Relaxed surfaces of ZnZr6N4 (Cmcm)

Miller indices refer to the conventional cell with roughly a = 3.3 Å, b = 11.1 Å, c = 17.3 Å. A slab's termination, or an adsorbate's site, needn't be the most stable one. Unless it was free, the lattice is the bulk crystal's, which may come from another functional.

A (001) slab (8 N, 2 Zn and 12 Zr atoms), relaxed in RPBE with the first 16 atoms held:
22
Lattice="3.3455 0 0 1.6727 5.57 0 0 0 30.5421" pbc="T T F"
Zn 1.673 4.125 5.862
Zr 3.345 1.757 6.467
Zr 3.345 5.12 7.935
N 3.345 1.023 8.529
Zr 1.673 2.487 9.244
N 3.345 4.029 9.895
Zr 0 0 10.572
N 1.673 1.541 11.25
Zr 3.345 3.099 11.944
N 1.673 4.529 12.662
Zr 1.673 0.406 13.147
Zn 3.345 1.768 14.895
Zr 1.673 3.922 14.895
Zr 1.673 0.406 16.642
N 1.673 4.529 17.127
Zr 3.345 3.099 17.845
N 1.673 1.555 18.547
Zr 1.673 5.564 19.191
N 3.345 4.044 19.93
Zr 1.673 2.399 20.586
N 3.345 1.016 21.325
Zr 3.345 5.147 21.729

A (001) slab with CO added as an adsorbate (1 C, 16 N, 1 O, 4 Zn and 24 Zr atoms), relaxed in RPBE with the first 32 atoms held:
46
Lattice="1.6727 5.57 0 -6.6909 0 0 0 0 30.5421" pbc="T T F"
Zn -5.018 4.125 5.862
Zn -1.673 4.125 5.862
Zr -3.345 1.757 6.467
Zr 0 1.757 6.467
Zr -3.345 5.12 7.935
Zr 0 5.12 7.935
N -3.345 1.023 8.529
N 0 1.023 8.529
Zr -5.018 2.487 9.244
Zr -1.673 2.487 9.244
N -3.345 4.029 9.895
N 0 4.029 9.895
Zr -3.345 0 10.572
Zr 0 0 10.572
N -5.018 1.541 11.25
N -1.673 1.541 11.25
Zr -3.345 3.099 11.944
Zr 0 3.099 11.944
N -5.018 4.529 12.662
N -1.673 4.529 12.662
Zr -5.018 0.406 13.147
Zr -1.673 0.406 13.147
Zn -3.345 1.768 14.895
Zn 0 1.768 14.895
Zr -5.018 3.922 14.895
Zr -1.673 3.922 14.895
Zr -5.018 0.406 16.642
Zr -1.673 0.406 16.642
N -5.018 4.529 17.127
N -1.673 4.529 17.127
Zr -3.345 3.099 17.845
Zr 0 3.099 17.845
N -5.019 1.546 18.599
N -1.673 1.532 18.588
Zr -1.665 5.559 19.177
Zr 1.659 5.554 19.221
N -3.361 4.075 19.966
N 0.016 4.076 19.967
Zr -5.036 2.411 20.584
Zr -1.653 2.595 20.805
N -3.393 0.983 21.229
N 0.04 0.947 21.277
Zr -3.255 5.105 21.907
Zr -0.096 5.151 21.898
C -1.649 3.629 22.607
O -1.678 4.689 23.474

A (001) slab with CO added as an adsorbate (1 C, 16 N, 1 O, 4 Zn and 24 Zr atoms), relaxed in RPBE with the first 34 atoms held:
46
Lattice="1.6727 5.57 0 -6.6909 0 0 0 0 30.5421" pbc="T T F"
Zr -3.345 5.139 6.314
Zr 0 5.139 6.314
N -3.345 1.009 6.717
N 0 1.009 6.717
Zr -5.018 2.389 7.458
Zr -1.673 2.389 7.458
N -3.345 4.036 8.112
N 0 4.036 8.112
Zr -5.018 5.556 8.851
Zr -1.673 5.556 8.851
N -5.018 1.541 9.503
N -1.673 1.541 9.503
Zr -3.345 3.099 10.197
Zr 0 3.099 10.197
N -5.018 4.529 10.915
N -1.673 4.529 10.915
Zr -5.018 0.406 11.4
Zr -1.673 0.406 11.4
Zn -3.345 1.768 13.147
Zn 0 1.768 13.147
Zr -5.018 3.922 13.147
Zr -1.673 3.922 13.147
Zr -5.018 0.406 14.895
Zr -1.673 0.406 14.895
N -5.018 4.529 15.38
N -1.673 4.529 15.38
Zr -3.345 3.099 16.098
Zr 0 3.099 16.098
N -5.018 1.541 16.792
N -1.673 1.541 16.792
Zr -3.345 0 17.47
Zr 0 0 17.47
N -3.345 4.029 18.148
N 0 4.029 18.148
Zr -5.035 2.497 18.8
Zr -1.662 2.49 18.807
N -3.332 1.031 19.531
N -0.02 1.021 19.544
Zr -3.358 5.14 20.051
Zr 0.001 5.11 20.188
Zr -0.061 1.749 21.638
Zr -3.292 1.832 21.602
C -1.702 0.213 22.231
Zn -1.779 4.212 22.198
Zn -4.989 3.974 22.312
O -1.689 1.118 23.208
